Relaxed structures: Fm-3m KCl(110) on Ia-3d Y3Al5O12(110)

4 cells of KCl(110) on 1 of Y3Al5O12(110), with [1-11] along [1-1-1]; the film is strained by −4.0% and −4.0% in the plane and +3.3% along its normal. The learned potential PET-MAD placed the film on the substrate, for up to three pairs of terminations. DFT then relaxed up to 6 Å on each side of the interface, with the rest of the substrate held and the rest of the film rigid, and the same atoms of each slab alone.

The interface (50 Al, 36 Cl, 36 K, 120 O and 30 Y atoms), relaxed in r2SCAN+rVV10:
272
Lattice="10.3752 0 0 -3.4584 9.7819 0 0 0 56" pbc="T T F"
O 2.892 2.296 7.327
O 6.025 1.923 7.425
Y 6.268 4.743 7.681
O -0.396 4.885 8.036
Al 4.393 2.214 8.093
O 2.365 5.058 8.104
Y 1.126 3.179 8.195
O 9.148 1.067 8.322
Al 7.525 1.707 8.415
O 2.607 8.514 8.434
Y 0.945 6.583 8.52
O 4.731 6.338 8.663
Al 4.174 7.964 8.729
O 7.456 6.003 8.774
O 7.617 3.453 8.864
O 4.798 3.785 8.855
O 1.243 1.221 9.408
O 0.262 8.615 9.398
Al -1.569 4.86 9.458
Al 3.474 4.933 9.534
Al 10.16 0.236 9.613
Al 1.756 9.605 9.653
O 5.304 8.722 9.784
O 6.725 1.007 9.876
O 4.188 1.4 9.882
O 2.338 3.563 10.221
O -0.522 6.25 10.284
Al 2.487 1.818 10.445
O -0.543 3.616 10.413
O 2.372 6.262 10.389
Y 6.206 6.728 10.519
Al -0.863 7.964 10.549
O -2.572 8.49 10.476
Y 6.189 3.144 10.68
O 4.669 4.9 11.093
O 7.504 4.935 11.121
O 9.819 0.797 11.328
O 2.14 9.021 11.343
Y 0.882 4.869 11.631
Al 9.49 2.49 11.688
Al 2.604 7.348 11.738
Y 7.756 0.021 11.763
O 4.287 7.559 12.142
O 2.281 1.379 12.171
O 7.802 2.295 12.16
O -0.493 8.421 12.262
O 5.27 2.787 12.74
Al 4.314 4.298 12.707
Al 7.79 5.514 12.743
Y -2.606 9.163 12.692
Y 4.281 0.581 12.771
O 6.797 6.979 12.77
O 0.138 3.12 12.968
O 1.591 6.662 12.968
O 2.621 3.998 13.111
O -0.892 5.784 13.111
O 6.45 0.593 13.632
O 5.654 9.189 13.632
Al 1.729 2.446 13.8
Al 6.917 2.446 13.8
Al 0 7.336 13.8
Al 5.188 7.336 13.8
O 7.383 4.298 13.968
O 4.721 5.483 13.968
O 0.837 0.893 14.489
O 0.892 8.889 14.489
O 3.321 1.771 14.632
O -1.592 8.011 14.632
O 8.508 2.062 14.8
O 3.596 7.72 14.8
Al 9.511 0.611 14.859
Y -0.865 4.28 14.859
Y 2.594 5.502 14.859
Al 2.594 9.171 14.859
O 1.263 3.517 15.321
O 0.467 6.264 15.321
O 6.025 2.625 15.489
O 6.08 7.157 15.489
Y 2.594 0 15.918
Al 4.323 2.446 15.918
Y 6.052 4.891 15.918
Al -2.594 7.336 15.918
O 3.925 4.11 16.347
O 8.18 5.672 16.347
O 9.209 0.083 16.515
O 2.895 9.699 16.515
Y 7.781 1.834 16.977
Al 0.865 3.057 16.977
O -0.837 3.518 17.036
O 2.567 6.264 17.036
Al 0.865 6.725 16.977
Y 4.323 7.948 16.977
O 4.021 1.276 17.204
O -2.292 8.506 17.204
O 1.166 1.358 17.347
O 0.563 8.424 17.347
O 7.054 3.833 17.868
O 5.05 5.949 17.868
Al 0 0 18.036
Al 5.188 0 18.036
Al -1.729 4.891 18.036
Al 3.458 4.891 18.036
O 1.867 3.833 18.204
O -0.138 5.949 18.204
O 6.354 1.358 18.725
O 5.751 8.424 18.725
O 9.209 1.276 18.868
O 2.895 8.506 18.868
O 4.35 3.518 19.036
O 7.754 6.264 19.036
Y 2.594 1.834 19.095
Al 6.052 3.057 19.095
Al 6.052 6.725 19.095
Y -0.865 7.948 19.095
O 4.021 0.083 19.557
O -2.292 9.699 19.557
O -1.263 4.11 19.725
O 2.992 5.672 19.725
Y 7.781 0 20.154
Al -0.865 2.446 20.154
Y 0.865 4.891 20.154
Al 2.594 7.336 20.154
O 0.837 2.625 20.583
O 0.892 7.157 20.583
O 6.45 3.517 20.751
O 5.654 6.264 20.751
Al 4.323 0.611 21.213
Y 4.323 4.28 21.213
Y 7.781 5.502 21.213
Al -2.594 9.171 21.213
O 3.321 2.062 21.272
O -1.592 7.72 21.272
O 8.508 1.771 21.44
O 3.596 8.011 21.44
O 6.025 0.893 21.583
O 6.08 8.889 21.583
O 2.196 4.298 22.104
O -0.467 5.483 22.104
Al 1.729 2.446 22.272
Al 6.917 2.446 22.272
Al 0 7.336 22.272
Al 5.188 7.336 22.272
O 1.263 0.593 22.44
O 0.467 9.189 22.44
O 4.291 5.793 22.945
O 7.826 4.003 22.965
O 5.317 3.149 23.065
O 6.776 6.683 23.093
Y 9.517 0.632 23.35
O 0.132 2.81 23.313
Al 2.588 5.502 23.335
O 1.612 6.974 23.311
Y 2.615 9.137 23.298
Al -0.839 4.287 23.368
O 7.391 1.366 23.77
O 4.732 8.416 23.83
O -0.918 7.55 23.92
O 2.583 2.257 23.972
Y 2.59 0.002 24.275
Al 4.279 2.522 24.333
Y 6.073 4.895 24.379
Al -2.595 7.353 24.363
O 4.691 0.837 24.667
O -0.53 4.806 25.029
O 2.329 4.908 24.961
O -2.913 8.997 24.973
Al 7.778 1.836 25.414
Al 4.317 7.919 25.489
O 9.462 1.322 25.563
Y 0.901 3.102 25.588
O 4.663 3.611 25.64
Y 1.049 6.678 25.632
O 2.623 8.51 25.552
O 7.532 6.21 25.672
O 7.47 3.512 25.777
O 4.746 6.243 25.756
Al 5.081 0.165 26.261
O 0.116 8.82 26.308
O 6.729 0.994 26.576
O 1.565 1.065 26.63
Al -1.689 4.891 26.558
Al 3.491 4.955 26.591
Al 10.348 0.047 26.683
O 5.285 8.673 26.779
Al -1.173 7.976 27.095
O 2.459 3.507 27.213
O 2.422 6.28 27.203
O -0.637 6.371 27.168
O -0.56 3.606 27.357
O 4.412 1.287 27.536
Y 6.011 3.173 27.517
Al 2.782 1.868 27.618
Y 6.173 6.527 27.556
O -2.656 8.455 27.746
O 4.747 4.864 28
O 7.478 4.889 27.958
O 9.648 0.875 28.311
Y 4.163 9.768 28.325
Al 9.124 2.562 28.524
O 7.462 2.11 28.903
K 0.927 5.301 28.905
Cl 2.523 1.978 29.971
Cl 5.386 7.507 30.087
K -2.748 9.427 30.225
K 3.836 4.824 30.305
Cl 2.351 9.194 30.347
Cl -0.844 3.577 30.569
K 7.241 1.848 31.346
K 7.579 5.642 32.434
K 3.999 0.702 32.55
Cl -1.259 8.146 32.691
Cl 5.42 3.489 32.768
Cl 2.185 5.602 32.761
K 3.978 7.989 32.769
Cl 9.317 0.595 32.945
K 0.771 3.01 32.913
Cl -1.176 4.393 34.932
K 0.499 6.894 34.932
Cl 5.791 6.79 34.993
Cl 2.276 9.342 34.953
Cl 2.393 1.869 35.096
K 7.457 1.991 35.082
K 3.933 4.459 35.105
K -2.845 9.211 35.091
K 4.025 0.728 37.319
Cl 9.213 0.728 37.319
K 0.566 3.173 37.319
Cl 5.754 3.173 37.319
Cl 2.296 5.619 37.319
K 7.483 5.619 37.319
Cl -1.163 8.064 37.319
K 4.025 8.064 37.319
Cl 2.296 1.95 39.598
K 7.483 1.95 39.598
Cl -1.163 4.396 39.598
K 4.025 4.396 39.598
K 0.566 6.841 39.598
Cl 5.754 6.841 39.598
K -2.892 9.287 39.598
Cl 2.296 9.287 39.598
K 4.025 0.728 41.877
Cl 9.213 0.728 41.877
K 0.566 3.173 41.877
Cl 5.754 3.173 41.877
Cl 2.296 5.619 41.877
K 7.483 5.619 41.877
Cl -1.163 8.064 41.877
K 4.025 8.064 41.877
Cl 2.296 1.95 44.155
K 7.483 1.95 44.155
Cl -1.163 4.396 44.155
K 4.025 4.396 44.155
K 0.566 6.841 44.155
Cl 5.754 6.841 44.155
K -2.892 9.287 44.155
Cl 2.296 9.287 44.155
K 4.029 0.731 46.456
Cl 9.214 0.736 46.45
K 0.571 3.176 46.456
Cl 5.756 3.181 46.45
Cl 2.298 5.627 46.45
K 7.488 5.622 46.456
Cl -1.161 8.072 46.45
K 4.029 8.067 46.456
K 7.479 1.952 48.638
K 4.02 4.398 48.638
K 0.562 6.843 48.638
K -2.897 9.289 48.638
Cl 2.299 1.949 48.689
Cl -1.159 4.394 48.689
Cl 5.757 6.84 48.689
Cl 2.299 9.285 48.689

The strained slab of Fm-3m KCl(110) alone (36 Cl and 36 K atoms), relaxed in r2SCAN+rVV10:
72
Lattice="10.3752 0 0 -3.4584 9.7819 0 0 0 32" pbc="T T F"
Cl 2.314 1.945 6.91
Cl -1.145 4.388 6.914
Cl 5.774 6.831 6.912
Cl 2.314 9.279 6.916
K 7.492 1.951 6.986
K 4.035 4.393 6.984
K 0.578 6.834 6.981
K -2.881 9.283 6.979
K 4.041 0.724 9.138
K 0.583 3.167 9.136
K 7.501 5.611 9.137
K 4.043 8.058 9.138
Cl 9.226 0.726 9.171
Cl 5.764 3.171 9.176
Cl 2.31 5.614 9.176
Cl -1.149 8.061 9.171
Cl 2.312 1.946 11.442
Cl -1.147 4.39 11.443
Cl 5.772 6.837 11.443
Cl 2.313 9.283 11.443
K 7.5 1.946 11.462
K 4.04 4.392 11.466
K 0.581 6.838 11.461
K -2.875 9.282 11.462
K 4.041 0.722 13.72
Cl 9.229 0.722 13.72
K 0.583 3.168 13.72
Cl 5.771 3.168 13.72
Cl 2.312 5.613 13.72
K 7.5 5.613 13.72
Cl -1.146 8.059 13.72
K 4.041 8.059 13.72
Cl 2.312 1.945 15.999
K 7.5 1.945 15.999
Cl -1.146 4.391 15.999
K 4.041 4.391 15.999
K 0.583 6.836 15.999
Cl 5.771 6.836 15.999
K -2.875 9.281 15.999
Cl 2.312 9.281 15.999
K 4.041 0.722 18.278
Cl 9.229 0.722 18.278
K 0.583 3.168 18.278
Cl 5.771 3.168 18.278
Cl 2.312 5.613 18.278
K 7.5 5.613 18.278
Cl -1.146 8.059 18.278
K 4.041 8.059 18.278
Cl 2.312 1.945 20.556
K 7.5 1.945 20.556
Cl -1.146 4.391 20.556
K 4.041 4.391 20.556
K 0.583 6.836 20.556
Cl 5.771 6.836 20.556
K -2.875 9.281 20.556
Cl 2.312 9.281 20.556
K 4.046 0.725 22.857
Cl 9.231 0.731 22.851
K 0.587 3.171 22.857
Cl 5.772 3.176 22.851
Cl 2.314 5.621 22.851
K 7.504 5.616 22.857
Cl -1.144 8.067 22.851
K 4.046 8.062 22.857
K 7.495 1.947 25.039
K 4.037 4.392 25.039
K 0.578 6.838 25.039
K -2.88 9.283 25.039
Cl 2.316 1.943 25.09
Cl -1.143 4.389 25.09
Cl 5.774 6.834 25.09
Cl 2.315 9.28 25.09
